Relaxed surfaces of MgHRh4Fe2Hg2 (I4/mmm)

Miller indices refer to the conventional cell with roughly a = 3.1 Å, c = 30.2 Å. A slab's termination, or an adsorbate's site, needn't be the most stable one. Unless it was free, the lattice is the bulk crystal's, which may come from another functional.

A (001) slab (4 Fe, 2 H, 4 Hg, 2 Mg and 8 Rh atoms, net moment 0.1 μB), relaxed in r2SCAN:
20
Lattice="3.0399 0 0 0 3.0399 0 0 0 42.7791" pbc="T T F"
Hg 0 0 7.22
Rh 1.52 1.52 9.091
Fe 0 0 10.481
Rh 1.52 1.52 11.919
Mg 0 0 13.657
H 1.52 1.52 13.655
Rh 1.52 1.52 15.39
Fe 0 0 16.837
Rh 1.52 1.52 18.225
Hg 0 0 20.127
Hg 1.52 1.52 22.652
Rh 0 0 24.554
Fe 1.52 1.52 25.942
Rh 0 0 27.389
H 0 0 29.124
Mg 1.52 1.52 29.122
Rh 0 0 30.86
Fe 1.52 1.52 32.298
Rh 0 0 33.688
Hg 1.52 1.52 35.559

A (114) slab (20 Fe, 10 H, 20 Hg, 10 Mg and 40 Rh atoms), relaxed in r2SCAN with the first 44 atoms held:
100
Lattice="4.299 0 0 0 32.1415 0 0 0 26.09" pbc="T T F"
H 0 13.771 10.974
Mg 2.15 13.771 10.974
Mg 0 29.842 10.974
H 2.15 29.842 10.974
Hg 0 6.955 11.312
Hg 2.15 23.026 11.312
Rh 0 15.444 11.438
Rh 2.15 31.515 11.438
Fe 0 0.767 11.825
Rh 2.15 8.789 11.822
Fe 2.15 16.838 11.825
Rh 0 24.859 11.822
Rh 2.15 2.107 12.197
Fe 0 10.129 12.193
Rh 0 18.178 12.197
Fe 2.15 26.199 12.193
Rh 2.15 11.522 12.58
Rh 0 27.593 12.58
Hg 0 3.941 12.706
Hg 2.15 20.012 12.706
Mg 0 13.196 13.045
H 2.15 13.196 13.045
H 0 29.266 13.045
Mg 2.15 29.266 13.045
Hg 2.15 6.38 13.384
Hg 0 22.451 13.384
Rh 2.15 14.869 13.51
Rh 0 30.94 13.51
Fe 2.15 0.192 13.896
Rh 0 8.214 13.893
Fe 0 16.263 13.896
Rh 2.15 24.284 13.893
Rh 0 1.532 14.268
Fe 2.15 9.554 14.265
Rh 2.15 17.603 14.268
Fe 0 25.624 14.265
Rh 0 10.947 14.652
Rh 2.15 27.018 14.652
Hg 2.15 3.366 14.778
Hg 0 19.437 14.778
H 0 12.621 15.116
Mg 2.15 12.621 15.116
Mg 0 28.691 15.116
H 2.15 28.691 15.116
Hg 0 8.544 6.95
Hg 2.15 24.614 6.95
Rh 2.15 9.961 7.906
Rh 0 26.031 7.906
Fe 0 11.308 8.183
Fe 2.15 27.378 8.183
H 2.15 14.515 8.339
H 0 30.586 8.339
Rh 2.15 12.729 8.533
Rh 0 28.8 8.533
Mg 0 14.412 8.714
Mg 2.15 30.483 8.714
Hg 2.15 7.428 9.161
Hg 0 23.499 9.161
Rh 2.15 15.957 9.408
Rh 0 32.027 9.408
Fe 2.15 1.296 9.817
Rh 0 9.346 9.823
Fe 0 17.367 9.817
Rh 2.15 25.416 9.823
Hg 2.15 4.402 9.922
Hg 0 20.473 9.922
Rh 0 2.606 10.233
Fe 2.15 10.73 10.182
Rh 2.15 18.677 10.233
Fe 0 26.801 10.182
Rh 0 12.114 10.539
Rh 2.15 28.185 10.539
Rh 0 14.277 15.551
Rh 2.15 30.348 15.551
Rh 2.15 7.714 15.857
Fe 2.15 15.661 15.908
Rh 0 23.785 15.857
Fe 0 31.732 15.908
Hg 0 5.918 16.168
Hg 2.15 21.989 16.168
Rh 2.15 0.975 16.267
Fe 0 9.025 16.273
Rh 0 17.046 16.267
Fe 2.15 25.095 16.273
Rh 2.15 10.435 16.682
Rh 0 26.506 16.682
Hg 0 2.892 16.929
Hg 2.15 18.963 16.929
Mg 0 11.979 17.376
Mg 2.15 28.05 17.376
Rh 2.15 13.663 17.557
Rh 0 29.733 17.557
H 2.15 11.876 17.751
H 0 27.947 17.751
Fe 0 15.084 17.907
Fe 2.15 31.155 17.907
Rh 0 0.36 18.184
Rh 2.15 16.431 18.184
Hg 2.15 1.777 19.14
Hg 0 17.848 19.14

A (113) slab (20 Fe, 10 H, 20 Hg, 10 Mg and 40 Rh atoms), relaxed in r2SCAN with the first 44 atoms held:
100
Lattice="4.299 0 0 2.1495 31.6344 0 0 0 26.4503" pbc="T T F"
Rh 4.299 1.262 10.949
Fe 2.15 12.044 10.998
Fe 2.15 2.678 11.244
Rh 4.299 13.46 11.293
Hg 2.15 24.417 11.379
Rh 4.299 4.039 11.527
Mg 2.15 15.16 11.647
H 4.299 15.16 11.647
Rh 4.299 26.28 11.767
Hg 2.15 5.903 11.915
Rh 4.299 16.86 12.001
Fe 2.15 27.642 12.05
Fe 2.15 18.276 12.296
Rh 4.299 29.058 12.345
Hg 4.299 8.381 12.431
Rh 4.299 19.638 12.579
Mg 2.15 30.758 12.699
H 4.299 30.758 12.699
Rh 2.15 10.244 12.819
Hg 2.15 21.501 12.967
Rh 2.15 0.824 13.053
Fe 4.299 11.606 13.102
Fe 4.299 2.24 13.348
Rh 2.15 13.021 13.397
Hg 4.299 23.979 13.483
Rh 2.15 3.601 13.631
H 2.15 14.722 13.751
Mg 4.299 14.722 13.751
Rh 2.15 25.842 13.871
Hg 4.299 5.465 14.019
Rh 2.15 16.422 14.105
Fe 4.299 27.204 14.155
Fe 4.299 17.838 14.4
Rh 2.15 28.62 14.449
Hg 2.15 7.943 14.535
Rh 2.15 19.199 14.684
H 2.15 30.32 14.803
Mg 4.299 30.32 14.803
Rh 4.299 9.806 14.923
Hg 4.299 21.063 15.072
Rh 4.299 0.386 15.157
Fe 2.15 11.167 15.207
Fe 2.15 1.802 15.452
Rh 4.299 12.583 15.502
Hg 2.15 25.712 6.926
Rh 4.299 27.19 7.785
H 2.15 0.133 7.907
Hg 4.299 9.581 8.001
Fe 2.15 28.555 7.971
Rh 4.299 29.995 8.213
Mg 4.299 0.056 8.28
Rh 2.15 11.139 8.787
Rh 2.15 1.651 8.873
Fe 4.299 12.489 9.003
H 2.15 15.721 8.986
Fe 4.299 3.072 9.203
Hg 4.299 24.748 9.203
Hg 4.299 6.184 9.309
Rh 2.15 13.943 9.255
Mg 4.299 15.645 9.355
Rh 2.15 4.412 9.542
Rh 2.15 26.71 9.738
Rh 2.15 17.239 9.941
Fe 4.299 28.118 10.003
Hg 2.15 8.655 10.168
Hg 4.299 21.78 10.159
Fe 4.299 18.672 10.257
Rh 2.15 29.524 10.265
Rh 2.15 20.007 10.586
H 2.15 31.218 10.575
Mg 4.299 31.228 10.553
Rh 4.299 10.646 10.776
Rh 4.299 3.2 15.674
Mg 2.15 14.252 15.898
H 4.299 14.262 15.875
Rh 4.299 25.473 15.865
Rh 4.299 15.956 16.186
Fe 2.15 26.808 16.193
Hg 2.15 5.191 16.283
Hg 2.15 23.7 16.292
Fe 2.15 17.361 16.447
Rh 4.299 28.241 16.509
Rh 4.299 18.77 16.712
Rh 2.15 9.433 16.909
Hg 4.299 7.661 17.141
Mg 2.15 29.835 17.096
Fe 4.299 10.773 17.248
Hg 2.15 20.732 17.247
Rh 4.299 31.537 17.196
Fe 4.299 1.356 17.447
H 4.299 29.759 17.465
Rh 2.15 12.195 17.578
Rh 2.15 2.707 17.664
Mg 4.299 13.789 18.171
Rh 2.15 15.485 18.237
Hg 4.299 4.264 18.449
H 2.15 13.712 18.543
Fe 4.299 16.925 18.479
Rh 2.15 18.289 18.665
Hg 4.299 19.768 19.524

A (110) slab (20 Fe, 10 H, 20 Hg, 10 Mg and 40 Rh atoms), relaxed in r2SCAN:
100
Lattice="4.299 0 0 0 30.9702 0 0 0 22.9381" pbc="T T F"
H 0 0 6.567
H 2.15 15.485 6.567
Hg 2.15 6.159 6.762
Hg 0 9.326 6.762
Hg 0 21.644 6.762
Hg 2.15 24.811 6.762
Mg 2.15 0 6.952
Mg 0 15.485 6.952
Rh 0 1.673 7.226
Rh 2.15 13.812 7.226
Rh 2.15 17.159 7.226
Rh 0 29.297 7.226
Fe 2.15 3.14 7.289
Rh 0 4.487 7.343
Rh 2.15 10.998 7.343
Fe 0 12.345 7.289
Fe 0 18.625 7.289
Rh 2.15 19.972 7.343
Rh 0 26.483 7.343
Fe 2.15 27.83 7.289
Hg 0 6.564 9.182
Hg 2.15 8.921 9.182
Hg 2.15 22.049 9.182
Hg 0 24.406 9.182
Mg 0 0 9.27
H 2.15 0 9.289
Rh 2.15 1.715 9.332
Rh 0 13.77 9.332
H 0 15.485 9.289
Mg 2.15 15.485 9.27
Rh 0 17.201 9.332
Rh 2.15 29.255 9.332
Fe 0 3.154 9.365
Rh 2.15 4.583 9.395
Rh 0 10.903 9.395
Fe 2.15 12.331 9.365
Fe 2.15 18.639 9.365
Rh 0 20.068 9.395
Rh 2.15 26.388 9.395
Fe 0 27.816 9.365
H 0 0 11.469
Mg 2.15 0 11.469
Rh 0 1.714 11.469
Fe 2.15 3.167 11.469
Rh 0 4.592 11.469
Hg 2.15 6.525 11.469
Hg 0 8.96 11.469
Rh 2.15 10.893 11.469
Fe 0 12.318 11.469
Rh 2.15 13.771 11.469
Mg 0 15.485 11.469
H 2.15 15.485 11.469
Rh 2.15 17.199 11.469
Fe 0 18.653 11.469
Rh 2.15 20.077 11.469
Hg 0 22.01 11.469
Hg 2.15 24.445 11.469
Rh 0 26.378 11.469
Fe 2.15 27.803 11.469
Rh 0 29.256 11.469
Rh 2.15 4.583 13.543
Rh 0 10.903 13.543
Rh 0 20.068 13.543
Rh 2.15 26.388 13.543
H 2.15 0 13.649
Rh 2.15 1.715 13.606
Fe 0 3.154 13.573
Fe 2.15 12.331 13.573
Rh 0 13.77 13.606
H 0 15.485 13.649
Rh 0 17.201 13.606
Fe 2.15 18.639 13.573
Fe 0 27.816 13.573
Rh 2.15 29.255 13.606
Mg 0 0 13.668
Mg 2.15 15.485 13.668
Hg 0 6.564 13.756
Hg 2.15 8.921 13.756
Hg 2.15 22.049 13.756
Hg 0 24.406 13.756
Fe 2.15 3.14 15.649
Rh 0 4.487 15.595
Rh 2.15 10.998 15.595
Fe 0 12.345 15.649
Fe 0 18.625 15.649
Rh 2.15 19.972 15.595
Rh 0 26.483 15.595
Fe 2.15 27.83 15.649
Rh 0 1.673 15.712
Rh 2.15 13.812 15.712
Rh 2.15 17.159 15.712
Rh 0 29.297 15.712
Mg 2.15 0 15.986
Mg 0 15.485 15.986
Hg 2.15 6.159 16.176
Hg 0 9.326 16.176
Hg 0 21.644 16.176
Hg 2.15 24.811 16.176
H 0 0 16.371
H 2.15 15.485 16.371

A (112) slab (20 Fe, 10 H, 20 Hg, 10 Mg and 40 Rh atoms), relaxed in r2SCAN with the first 36 atoms held:
100
Lattice="4.299 0 0 0 31.2671 0 0 0 24.6375" pbc="T T F"
Rh 0 0.834 10.428
Rh 0 16.467 10.428
Fe 2.15 2.266 10.627
Fe 2.15 17.9 10.627
Rh 0 3.644 10.818
Rh 0 19.277 10.818
Hg 2.15 5.529 11.08
Hg 2.15 21.162 11.08
Hg 0 8.036 11.428
Hg 0 23.669 11.428
Rh 2.15 9.921 11.69
Rh 2.15 25.555 11.69
Fe 0 11.299 11.881
Fe 0 26.932 11.881
Rh 2.15 12.731 12.08
Rh 2.15 28.365 12.08
Mg 0 14.451 12.319
H 2.15 14.451 12.319
Mg 0 30.085 12.319
H 2.15 30.085 12.319
Rh 2.15 0.538 12.558
Rh 2.15 16.172 12.558
Fe 0 1.971 12.756
Fe 0 17.604 12.756
Rh 2.15 3.348 12.948
Rh 2.15 18.982 12.948
Hg 0 5.233 13.209
Hg 0 20.867 13.209
Hg 2.15 7.74 13.557
Hg 2.15 23.374 13.557
Rh 0 9.626 13.819
Rh 0 25.259 13.819
Fe 2.15 11.003 14.01
Fe 2.15 26.637 14.01
Rh 0 12.436 14.209
Rh 0 28.069 14.209
Hg 0 8.953 6.946
Hg 0 24.587 6.946
H 2.15 15.125 7.486
H 2.15 30.759 7.486
Rh 2.15 10.55 7.653
Rh 2.15 26.183 7.653
Fe 0 11.915 7.753
Fe 0 27.548 7.753
Rh 2.15 13.372 7.889
Mg 0 15.076 7.853
Rh 2.15 29.005 7.889
Mg 0 30.709 7.853
Rh 2.15 1.079 8.332
Rh 2.15 16.713 8.332
Hg 0 5.633 8.458
Hg 0 21.266 8.458
Fe 0 2.52 8.565
Fe 0 18.154 8.565
Rh 2.15 3.879 8.811
Rh 2.15 19.513 8.811
Hg 2.15 8.153 9.161
Hg 2.15 23.787 9.161
Rh 0 10.2 9.639
Rh 0 25.833 9.639
Fe 2.15 11.626 9.805
Fe 2.15 27.259 9.805
Rh 0 13.053 9.971
Rh 0 28.687 9.971
Mg 2.15 14.768 10.144
Mg 2.15 30.402 10.144
H 0 14.766 10.164
H 0 30.399 10.164
H 0 14.137 14.473
Mg 2.15 14.135 14.494
H 0 29.771 14.473
Mg 2.15 29.768 14.494
Rh 0 0.216 14.666
Rh 0 15.85 14.666
Fe 2.15 1.644 14.833
Fe 2.15 17.277 14.833
Rh 0 3.07 14.998
Rh 0 18.703 14.998
Hg 2.15 5.116 15.476
Hg 2.15 20.749 15.476
Rh 2.15 9.39 15.827
Rh 2.15 25.023 15.827
Fe 0 10.749 16.073
Fe 0 26.382 16.073
Hg 0 7.637 16.179
Hg 0 23.27 16.179
Rh 2.15 12.19 16.306
Rh 2.15 27.824 16.306
Rh 2.15 15.531 16.749
Rh 2.15 31.165 16.749
Mg 0 13.827 16.784
Mg 0 29.461 16.784
Fe 0 1.355 16.884
Fe 0 16.988 16.884
Rh 2.15 2.719 16.985
Rh 2.15 18.353 16.985
H 2.15 13.778 17.151
H 2.15 29.411 17.151
Hg 0 4.316 17.692
Hg 0 19.949 17.692

A (114) slab (20 Fe, 10 H, 20 Hg, 10 Mg and 40 Rh atoms, net moment 0.4 μB), relaxed in r2SCAN with the first 52 atoms held:
100
Lattice="4.299 0 0 0 32.1415 0 0 0 28.1612" pbc="T T F"
Rh 0 1.099 11.438
Rh 2.15 17.169 11.438
Fe 2.15 2.492 11.825
Rh 0 10.514 11.822
Fe 0 18.563 11.825
Rh 2.15 26.585 11.822
Rh 0 3.832 12.197
Fe 2.15 11.854 12.193
Rh 2.15 19.903 12.197
Fe 0 27.924 12.193
Rh 0 13.247 12.58
Rh 2.15 29.318 12.58
Hg 2.15 5.666 12.706
Hg 0 21.737 12.706
H 0 14.921 13.045
Mg 2.15 14.921 13.045
Mg 0 30.992 13.045
H 2.15 30.992 13.045
Hg 0 8.105 13.384
Hg 2.15 24.176 13.384
Rh 2.15 0.524 13.51
Rh 0 16.594 13.51
Fe 0 1.917 13.896
Rh 2.15 9.939 13.893
Fe 2.15 17.988 13.896
Rh 0 26.01 13.893
Rh 2.15 3.257 14.268
Fe 0 11.279 14.265
Rh 0 19.328 14.268
Fe 2.15 27.349 14.265
Rh 2.15 12.672 14.652
Rh 0 28.743 14.652
Hg 0 5.091 14.778
Hg 2.15 21.162 14.778
Mg 0 14.346 15.116
H 2.15 14.346 15.116
H 0 30.417 15.116
Mg 2.15 30.417 15.116
Hg 2.15 7.53 15.455
Hg 0 23.601 15.455
Rh 2.15 16.019 15.581
Rh 0 32.09 15.581
Fe 2.15 1.342 15.968
Rh 0 9.364 15.964
Fe 0 17.413 15.968
Rh 2.15 25.435 15.964
Rh 0 2.682 16.34
Fe 2.15 10.704 16.336
Rh 2.15 18.753 16.34
Fe 0 26.774 16.336
Rh 0 12.097 16.723
Rh 2.15 28.168 16.723
Hg 0 26.48 6.878
Rh 2.15 27.878 7.858
Fe 0 29.176 8.181
H 2.15 0.225 8.287
Rh 2.15 30.59 8.522
Mg 0 0.109 8.693
Hg 0 9.638 9.002
Hg 2.15 25.417 9.149
Rh 2.15 1.638 9.394
Fe 0 3.029 9.816
Rh 0 27.174 9.815
Rh 2.15 11.131 9.905
Hg 0 6.13 10.14
Rh 2.15 4.343 10.246
Fe 0 12.473 10.212
Fe 2.15 28.556 10.171
H 2.15 15.678 10.439
Rh 0 29.932 10.541
Rh 2.15 13.888 10.583
Mg 0 15.581 10.792
Mg 2.15 31.614 10.939
H 0 31.596 10.96
Hg 2.15 8.562 11.135
Hg 0 24.706 11.278
Hg 0 20.631 16.883
Hg 2.15 4.634 17.026
H 0 13.742 17.201
Mg 2.15 13.724 17.222
Mg 0 29.756 17.369
Rh 0 15.405 17.62
Rh 2.15 31.449 17.578
H 2.15 29.659 17.722
Fe 0 0.722 17.949
Rh 2.15 8.852 17.915
Hg 0 7.066 18.022
Fe 2.15 16.781 17.99
Rh 2.15 2.064 18.256
Fe 0 10.167 18.345
Rh 0 18.164 18.346
Rh 2.15 11.558 18.767
Hg 2.15 19.92 19.012
Hg 0 3.558 19.159
Mg 0 13.086 19.468
Rh 2.15 14.748 19.639
H 2.15 12.971 19.874
Fe 0 16.161 19.981
Rh 2.15 17.46 20.303
Hg 0 18.857 21.284

A (111) slab (20 Fe, 10 H, 20 Hg, 10 Mg and 40 Rh atoms, net moment 0.1 μB), relaxed in r2SCAN with the first 38 atoms held:
100
Lattice="4.299 0 0 2.1495 31.0447 0 0 0 24.8865" pbc="T T F"
Rh 2.15 10.736 10.518
Fe 4.299 12.124 10.615
Rh 2.15 13.566 10.715
H 2.15 15.299 10.835
Mg 4.299 15.299 10.835
Rh 2.15 17.032 10.955
Fe 4.299 18.475 11.055
Rh 2.15 19.862 11.152
Hg 4.299 21.761 11.283
Hg 2.15 24.286 11.459
Rh 4.299 26.184 11.59
Fe 2.15 27.572 11.687
Rh 4.299 29.014 11.787
Mg 2.15 30.747 11.907
H 4.299 30.747 11.907
Rh 2.15 1.435 12.027
Fe 4.299 2.878 12.128
Rh 2.15 4.265 12.224
Hg 4.299 6.164 12.356
Hg 2.15 8.689 12.531
Rh 4.299 10.588 12.663
Fe 2.15 11.975 12.759
Rh 4.299 13.418 12.859
Mg 2.15 15.15 12.979
H 4.299 15.15 12.979
Rh 4.299 16.883 13.1
Fe 2.15 18.326 13.2
Rh 4.299 19.713 13.296
Hg 2.15 21.612 13.428
Hg 4.299 24.137 13.603
Rh 2.15 26.035 13.735
Fe 4.299 27.423 13.831
Rh 2.15 28.866 13.931
H 2.15 30.598 14.052
Mg 4.299 30.598 14.052
Rh 4.299 1.286 14.172
Fe 2.15 2.729 14.272
Rh 4.299 4.116 14.368
Hg 2.15 24.881 6.926
H 2.15 0.027 7.028
Mg 0 0.005 7.407
Rh 4.299 26.522 7.521
Fe 2.15 27.891 7.525
Hg 4.299 6.178 7.644
Rh 4.299 29.353 7.559
Rh 2.15 1.657 7.789
Hg 2.15 9.328 7.818
Fe 4.299 3.115 7.944
Rh 2.15 4.465 8.098
H 4.299 15.505 8.106
Rh 4.299 10.967 8.493
Fe 2.15 12.33 8.548
Mg 2.15 15.474 8.495
Rh 4.299 13.792 8.63
Hg 2.15 21.685 8.656
Rh 4.299 17.13 8.862
Fe 2.15 18.586 8.982
Rh 4.299 19.96 9.132
Hg 4.299 24.236 9.189
Rh 2.15 26.313 9.526
Fe 4.299 27.747 9.591
Rh 2.15 29.178 9.661
H 2.15 30.894 9.739
Mg 4.299 30.894 9.718
Rh 4.299 1.56 9.896
Fe 2.15 2.989 10.016
Rh 4.299 4.412 10.138
Hg 2.15 6.41 10.092
Hg 4.299 8.78 10.234
Hg 2.15 6.073 14.653
Rh 2.15 10.44 14.749
Hg 4.299 8.443 14.795
Fe 4.299 11.864 14.87
Rh 2.15 13.293 14.99
H 2.15 15.003 15.148
Mg 4.299 15.003 15.168
Rh 2.15 16.719 15.225
Fe 4.299 18.15 15.295
Rh 2.15 19.584 15.36
Hg 4.299 21.661 15.698
Rh 4.299 25.937 15.754
Fe 2.15 27.311 15.904
Rh 4.299 28.768 16.025
Hg 2.15 24.213 16.231
Rh 2.15 1.061 16.256
Fe 4.299 2.523 16.339
Rh 2.15 3.886 16.394
Mg 2.15 30.424 16.392
Rh 4.299 10.388 16.789
H 4.299 30.392 16.781
Fe 2.15 11.738 16.942
Hg 4.299 5.524 17.068
Rh 4.299 13.196 17.098
Hg 2.15 8.675 17.243
Rh 4.299 16.544 17.327
Fe 2.15 18.006 17.361
Rh 4.299 19.375 17.366
Mg 2.15 14.848 17.48
H 4.299 14.826 17.859
Hg 2.15 21.017 17.96

A (105) slab (16 Fe, 8 H, 16 Hg, 8 Mg and 32 Rh atoms, net moment 0.6 μB), relaxed in r2SCAN:
80
Lattice="3.0399 0 0 0 34.4989 0 0 0 25.3316" pbc="T T F"
H 0 17.992 7.072
Fe 1.52 13.958 7.418
Fe 0 31.191 7.395
Rh 1.52 2.095 7.959
Rh 0 19.381 7.974
Hg 0 6.822 8.109
Hg 1.52 24.081 8.103
Rh 0 12.211 8.213
Rh 1.52 29.449 8.189
Mg 1.52 17.193 8.26
Mg 0 34.392 8.327
Hg 1.52 9.829 8.531
Hg 0 27.067 8.507
Rh 0 21.88 9.125
Rh 1.52 32.11 9.145
Rh 1.52 4.645 9.166
Rh 0 14.879 9.158
H 0 16.523 9.696
Fe 0 2.754 9.783
Fe 1.52 20.037 9.842
H 1.52 33.715 9.798
Fe 1.52 12.901 10.119
Fe 0 30.132 10.099
Rh 1.52 0.789 10.543
Rh 0 18.058 10.557
Rh 0 10.99 10.895
Rh 1.52 28.224 10.877
Hg 0 5.905 11.154
Mg 1.52 15.871 11.229
Hg 1.52 23.136 11.15
Mg 0 33.095 11.237
Hg 1.52 8.61 11.392
Hg 0 25.835 11.366
Rh 1.52 3.449 11.752
Rh 0 20.716 11.783
Rh 0 13.645 12.021
Rh 1.52 30.88 12.005
Fe 0 1.549 12.492
Fe 1.52 18.804 12.512
H 0 15.251 12.667
H 1.52 32.48 12.665
Fe 1.52 11.682 12.839
Fe 0 28.926 12.819
Rh 0 16.85 13.326
Rh 1.52 34.085 13.311
Rh 1.52 27.015 13.548
Rh 0 9.783 13.579
Hg 0 4.622 13.939
Hg 1.52 21.895 13.965
Mg 1.52 14.635 14.095
Mg 0 31.859 14.103
Hg 1.52 7.327 14.178
Hg 0 24.595 14.182
Rh 1.52 2.241 14.437
Rh 0 19.506 14.454
Rh 0 12.443 14.788
Rh 1.52 29.672 14.775
Fe 0 0.33 15.212
Fe 1.52 17.599 15.233
Fe 1.52 10.477 15.549
H 0 14.016 15.534
Fe 0 27.693 15.49
H 1.52 31.207 15.635
Rh 0 8.586 16.166
Rh 0 15.621 16.186
Rh 1.52 25.85 16.207
Rh 1.52 32.851 16.173
Hg 0 3.403 16.801
Hg 1.52 20.663 16.825
Mg 1.52 13.338 17.005
Rh 1.52 1.021 17.119
Rh 0 18.282 17.143
Mg 0 30.538 17.072
Hg 1.52 6.409 17.222
Hg 0 23.649 17.229
Rh 0 11.137 17.373
Rh 1.52 28.349 17.358
Fe 1.52 16.539 17.936
Fe 0 33.772 17.913
H 1.52 29.739 18.259

A (103) slab (16 Fe, 8 H, 16 Hg, 8 Mg and 32 Rh atoms), relaxed in r2SCAN with the first 36 atoms held:
80
Lattice="3.0399 0 0 0 32.285 0 0 0 26.7373" pbc="T T F"
Mg 1.52 15.284 10.985
Mg 0 31.426 10.985
Rh 0 10.467 11.151
Rh 1.52 26.61 11.151
Fe 0 2.195 11.884
Fe 1.52 18.337 11.884
Rh 0 13.188 11.953
Rh 1.52 29.331 11.953
Hg 1.52 8.212 12.072
Hg 0 24.354 12.072
H 0 14.854 12.443
H 1.52 30.997 12.443
Hg 0 5.355 12.815
Hg 1.52 21.497 12.815
Rh 1.52 0.378 12.934
Rh 0 16.521 12.934
Fe 1.52 11.372 13.002
Fe 0 27.514 13.002
Rh 1.52 3.099 13.735
Rh 0 19.242 13.735
Mg 1.52 14.425 13.901
Mg 0 30.568 13.901
Rh 0 9.608 14.067
Rh 1.52 25.751 14.067
Fe 0 1.336 14.8
Fe 1.52 17.479 14.8
Rh 0 12.33 14.869
Rh 1.52 28.472 14.869
Hg 1.52 7.353 14.988
Hg 0 23.496 14.988
H 0 13.996 15.359
H 1.52 30.138 15.359
Hg 0 4.496 15.731
Hg 1.52 20.638 15.731
Rh 0 15.662 15.85
Rh 1.52 31.804 15.85
Fe 1.52 12.907 7.335
Fe 0 29.049 7.335
Mg 1.52 16.106 8.04
Mg 0 32.248 8.04
Rh 0 11.288 8.34
Rh 1.52 27.43 8.34
Hg 1.52 8.961 8.982
Rh 0 14.06 8.98
Hg 0 25.104 8.982
Rh 1.52 30.203 8.98
Fe 0 3.044 9.095
Fe 1.52 19.186 9.095
Hg 0 6.169 9.558
H 0 15.69 9.559
Hg 1.52 22.311 9.558
H 1.52 31.833 9.559
Rh 1.52 1.239 9.935
Rh 0 17.381 9.935
Fe 1.52 12.217 10.141
Fe 0 28.36 10.141
Rh 1.52 3.996 10.747
Rh 0 20.139 10.747
Fe 1.52 10.549 15.939
Fe 0 26.691 15.939
Rh 1.52 2.285 16.597
Rh 0 18.428 16.597
Rh 0 8.804 16.851
Rh 1.52 24.946 16.851
Mg 1.52 13.52 16.958
Mg 0 29.662 16.958
Fe 0 0.459 17.662
Rh 0 11.468 17.699
Fe 1.52 16.602 17.662
Rh 1.52 27.611 17.699
Hg 1.52 6.883 18.282
Hg 0 23.025 18.282
H 0 13.104 18.441
H 1.52 29.247 18.441
Hg 0 3.833 18.73
Rh 0 14.887 18.663
Hg 1.52 19.976 18.73
Rh 1.52 31.03 18.663
Rh 1.52 1.514 19.236
Rh 0 17.657 19.236

A (104) slab (16 Fe, 8 H, 16 Hg, 8 Mg and 32 Rh atoms, net moment 0.4 μB), relaxed in r2SCAN with the first 36 atoms held:
80
Lattice="3.0399 0 0 0 33.2717 0 0 0 27.5866" pbc="T T F"
Fe 1.52 21.265 11.42
Rh 1.52 29.57 11.414
Mg 0 1.111 11.671
H 0 17.747 11.671
Rh 1.52 5.924 11.928
Fe 1.52 14.228 11.923
Hg 0 27.243 12.134
Rh 0 19.363 12.306
Rh 1.52 32.21 12.451
Hg 1.52 24.331 12.623
Fe 0 4.074 12.834
Rh 0 12.379 12.829
H 1.52 0.555 13.086
Mg 1.52 17.191 13.086
Rh 0 22.004 13.343
Fe 0 30.309 13.337
Hg 1.52 10.051 13.548
Rh 1.52 2.172 13.721
Rh 0 15.019 13.866
Hg 0 7.14 14.038
Fe 1.52 20.154 14.249
Rh 1.52 28.459 14.244
Mg 0 0 14.501
H 0 16.636 14.501
Rh 1.52 4.813 14.757
Fe 1.52 13.117 14.752
Hg 0 26.132 14.963
Rh 0 18.253 15.135
Rh 1.52 31.1 15.281
Hg 1.52 23.22 15.453
Fe 0 2.963 15.664
Rh 0 11.268 15.659
Mg 1.52 16.08 15.915
H 1.52 32.716 15.915
Rh 0 20.893 16.172
Fe 0 29.198 16.167
Rh 0 14.584 7.498
Hg 1.52 12.28 7.847
Fe 0 32.337 7.821
Rh 0 17.196 8.355
H 0 18.958 8.691
Rh 1.52 30.641 8.68
Mg 0 2.193 8.806
Fe 1.52 15.378 9.208
Hg 0 28.276 9.165
Hg 1.52 25.144 9.398
Rh 1.52 0.066 9.562
Rh 0 20.505 9.584
Rh 0 13.422 10.071
Mg 1.52 18.397 10.149
Fe 0 5.171 10.159
H 1.52 1.634 10.289
Rh 0 23.078 10.627
Fe 0 31.405 10.561
Hg 1.52 11.014 10.667
Rh 1.52 3.288 10.804
Hg 0 8.172 10.838
Rh 0 16.137 11.1
Rh 1.52 1.055 16.486
Hg 1.52 9.019 16.749
Rh 0 13.904 16.783
Hg 0 6.178 16.919
Fe 1.52 19.058 17.026
Rh 1.52 27.385 16.959
H 0 15.557 17.297
Fe 1.52 12.021 17.428
Mg 0 32.066 17.438
Rh 1.52 3.77 17.515
Rh 0 17.126 18.024
Rh 1.52 29.958 18.002
Hg 0 25.319 18.189
Fe 0 1.813 18.379
Hg 1.52 22.187 18.422
Mg 1.52 14.999 18.781
Rh 0 19.822 18.907
H 1.52 31.505 18.896
Rh 1.52 33.267 19.232
Hg 0 4.912 19.739
Fe 1.52 18.126 19.766
Rh 1.52 2.607 20.089
